Relaxed structures from a DFT study of the aqueous equilibrium [Cu(H2O)4]⁺ + C3H3NS ⇌ [Cu(C3H3NS)(H2O)3]⁺ + H2O; ligand, in any protonation state: thiazole

They can include metastable forms and fragments. Learned potentials proposed many of the starting structures.

A dissolved species (3 C, 1 Cu, 7 H, 1 N, 2 O and 1 S atoms, charge +1, singlet), relaxed in B3LYP-D4 in a continuum of water:
15
pbc="F F F"
Cu 0.429 1.055 -0.287
C -1.727 -2.275 0.88
C -0.631 -1.505 0.616
N -0.923 -0.232 0.162
C -2.225 -0.03 0.078
S -3.159 -1.381 0.549
H -1.764 -3.3 1.244
H 0.408 -1.81 0.736
H -2.68 0.902 -0.258
O 2.458 0.142 0.147
O 1.272 2.77 -0.828
H 3.167 0.455 -0.437
H 2.469 -0.824 0.055
H 2.148 2.687 -1.24
H 0.759 3.347 -1.417

A dissolved species (3 C, 1 Cu, 5 H, 1 N, 1 O and 1 S atoms, charge +1, singlet), relaxed in B3LYP-D4 in a continuum of water:
12
pbc="F F F"
Cu 0.955 0.367 1.128
C -1.392 -0.431 -2.152
C -0.296 0.001 -1.463
N -0.402 -0.135 -0.09
C -1.56 -0.663 0.267
S -2.577 -1.019 -1.053
H -1.558 -0.432 -3.228
H 0.61 0.424 -1.897
H -1.852 -0.857 1.299
O 2.302 0.87 2.401
H 2.796 1.683 2.196
H 2.974 0.193 2.593

A dissolved species (3 C, 1 Cu, 9 H, 1 N, 3 O and 1 S atoms, charge +1, singlet), relaxed in B3LYP-D4 in a continuum of water:
18
pbc="F F F"
Cu 0.369 0.534 -0.496
C -1.977 -2.006 1.83
C -0.847 -1.42 1.335
N -1.074 -0.453 0.373
C -2.361 -0.301 0.135
S -3.363 -1.328 1.07
H -2.063 -2.785 2.587
H 0.175 -1.652 1.636
H -2.771 0.405 -0.587
O 0.979 0.663 -2.582
O 2.367 -0.398 0.048
O 0.946 2.608 -0.272
H 1.033 -0.203 -3.016
H 0.359 1.172 -3.128
H 2.346 -0.795 0.934
H 3.086 0.252 0.09
H 0.955 2.924 0.646
H 1.842 2.782 -0.602

A dissolved species (3 C, 1 Cu, 7 H, 1 N, 2 O and 1 S atoms, charge +1, singlet), relaxed in B3LYP-D4 in a continuum of water:
15
pbc="F F F"
Cu 0.715 0.58 -0.625
C -3.012 -0.499 0.851
C -2.107 0.226 0.13
N -0.8 -0.21 0.252
C -0.706 -1.254 1.055
S -2.204 -1.756 1.701
H -4.09 -0.36 0.922
H -2.333 1.083 -0.504
H 0.23 -1.759 1.293
O 1.8 1.81 -1.741
O 2.507 -0.784 -0.311
H 3.346 -0.314 -0.178
H 2.74 1.865 -1.5
H 1.494 2.729 -1.812
H 2.419 -1.357 0.467

A dissolved species with 12 outer waters (3 C, 1 Cu, 31 H, 1 N, 14 O and 1 S atoms, charge +1, singlet), relaxed in B3LYP-D4 in a continuum of water:
51
pbc="F F F"
Cu -1.292 0.969 -0.004
C -5.053 1.153 1.76
C -4.014 1.554 0.97
N -2.91 0.723 1.013
C -3.101 -0.3 1.825
S -4.635 -0.304 2.574
H -6.022 1.63 1.9
H -3.997 2.441 0.339
H -2.362 -1.079 2.01
O -0.149 1.391 -1.547
O 0.337 0.023 1.263
H 1.101 0.605 1.472
H 0.798 1.591 -1.312
H -0.451 2.169 -2.094
H 0.731 -0.688 0.696
O -0.097 -1.25 -2.414
H -0.113 -0.276 -2.291
H 0.026 -1.42 -3.377
O 2.436 -2.437 3.763
H 2.729 -1.969 4.559
H 1.481 -2.204 3.665
O -0.184 -1.789 3.204
H -0.804 -1.497 3.888
H -0.055 -1.013 2.599
O -0.684 -3.505 1.01
H -0.673 -2.951 1.819
H -1.323 -3.075 0.396
O 2.377 2.089 -0.963
H 2.624 1.812 -0.042
H 3.051 1.707 -1.546
O 0.232 -1.862 -5.085
H -0.494 -1.545 -5.645
H 1.031 -1.481 -5.484
O 3.523 -1.384 1.431
H 3.19 -1.766 2.278
H 2.844 -1.647 0.771
O 1.465 4.633 -1.605
H 1.891 3.779 -1.358
H 2.128 5.106 -2.131
O 2.827 1.216 1.547
H 3.276 1.713 2.247
H 3.199 0.291 1.562
O 1.349 -2.061 -0.224
H 0.72 -2.699 0.19
H 0.944 -1.833 -1.094
O -0.764 3.645 -2.846
H -0.647 3.617 -3.808
H 0.042 4.106 -2.499
O -2.205 -2.357 -1.016
H -2.825 -1.642 -0.804
H -1.497 -1.93 -1.558

A dissolved species with 12 outer waters (3 C, 1 Cu, 33 H, 1 N, 15 O and 1 S atoms, charge +1, singlet), relaxed in B3LYP-D4 in a continuum of water:
54
pbc="F F F"
Cu -0.746 -0.637 0.656
C -4.125 -0.556 3.111
C -2.801 -0.61 2.779
N -2.551 -0.719 1.424
C -3.668 -0.751 0.728
S -5.084 -0.646 1.685
H -4.574 -0.47 4.099
H -1.966 -0.573 3.478
H -3.709 -0.827 -0.359
O -0.318 -0.281 -1.406
O 1.037 -1.621 1.238
O -0.011 1.532 1.32
H 0.117 -1.03 -1.883
H -1.16 -0.058 -1.895
H 0.973 -1.754 2.215
H 1.769 -0.961 1.129
H 0.577 1.42 2.1
H 0.588 1.748 0.577
O -2.502 2.623 1.41
H -2.415 3.568 1.602
H -1.577 2.274 1.396
O 3.057 0.198 0.914
H 3.719 -0.37 0.457
H 2.675 0.766 0.213
O -1.853 1.615 -4.983
H -1.469 2.496 -4.847
H -2.583 1.763 -5.605
O 1.87 0.934 3.285
H 2.499 0.709 2.562
H 2.315 1.594 3.836
O 1.596 1.552 -1.072
H 0.834 0.956 -1.312
H 1.48 2.372 -1.575
O 0.847 -1.536 3.963
H 1.249 -0.637 3.909
H 1.477 -2.065 4.474
O -3.842 2.189 -0.934
H -3.927 3.057 -1.356
H -3.34 2.361 -0.096
O 1.177 -2.22 -2.598
H 1.584 -2.758 -1.867
H 0.859 -2.849 -3.263
O 2.377 -3.366 -0.459
H 1.856 -2.88 0.221
H 3.217 -2.86 -0.51
O -2.602 0.378 -2.598
H -3.04 1.046 -2.017
H -2.386 0.851 -3.433
O 4.502 -1.522 -0.69
H 5.458 -1.613 -0.819
H 4.151 -1.067 -1.501
O 3.176 -0.264 -2.702
H 2.737 0.442 -2.185
H 2.472 -0.942 -2.818
